Relaxed point defects in YHfN2 (R-3m)

Each is one defect in a periodic cell, named by the atoms that it adds and removes. Nearby atoms may have rearranged, and its site needn't be the most stable one. Unless it was free, the lattice is the bulk crystal's, which may come from another functional.

One interstitial O atom (Hf16N32OY16), relaxed in LDA with the lattice free:
65
Lattice="-6.5333 -3.772 -5.4185 0 -7.544 5.4185 -6.5333 3.772 5.4185" pbc="T T T"
N -4.876 -2.817 -3.961
N -6.549 -5.648 -3.925
N -8.164 -2.851 -3.925
Hf -8.164 -4.716 -2.696
Hf -6.509 -1.889 -2.712
N -6.305 -3.643 -1.566
O -8.164 -4.716 -0.723
Y -6.499 -5.677 0.01
Y -8.164 -2.793 0.01
Y -4.878 -2.818 -0.003
N -9.804 -7.538 1.476
N -6.524 -7.538 1.476
N -3.267 -7.543 1.474
N -11.428 -4.725 1.476
N -4.899 -4.725 1.476
N -1.63 -4.74 1.457
N -9.788 -1.884 1.476
N -6.539 -1.884 1.476
N -3.245 -1.876 1.493
N -8.164 0.939 1.474
N -4.918 0.955 1.457
N -8.164 -4.716 1.678
Hf -11.432 -6.603 2.712
Hf -8.164 -6.591 2.713
Hf -4.895 -6.603 2.712
Hf -9.788 -3.778 2.713
Hf -6.539 -3.778 2.713
Hf -3.251 -3.79 2.707
Hf -11.422 -0.924 2.707
Hf -8.164 -0.941 2.712
Hf -4.906 -0.924 2.707
Hf -3.285 1.883 2.707
N -8.164 -8.488 3.93
N -4.885 -8.476 3.926
N -9.805 -5.663 3.944
N -6.522 -5.663 3.944
N -3.268 -5.675 3.926
N -1.63 -3.089 3.852
N -11.43 -2.829 3.93
N -8.164 -2.82 3.944
N -4.897 -2.829 3.93
N -9.781 0.004 3.926
N -6.546 0.004 3.926
N -3.489 0.129 3.852
Y -9.8 -7.536 5.41
Y -6.527 -7.536 5.41
Y -3.266 -7.543 5.411
Y -11.424 -4.723 5.41
Y -8.164 -4.716 5.418
Y -4.903 -4.723 5.41
Y -1.63 -4.738 5.415
Y -9.788 -1.888 5.41
Y -6.539 -1.888 5.41
Y -3.295 -1.905 5.429
Y -8.164 0.94 5.411
Y -4.916 0.954 5.415
N -6.527 -3.771 6.893
Hf -9.784 -5.651 8.117
Hf -6.544 -5.651 8.117
Hf -8.164 -2.845 8.117
Hf -6.543 -0.018 8.125
N -4.909 -4.704 9.345
N -6.526 -1.903 9.345
N -8.164 -4.716 9.356
Y -6.528 -3.771 10.829
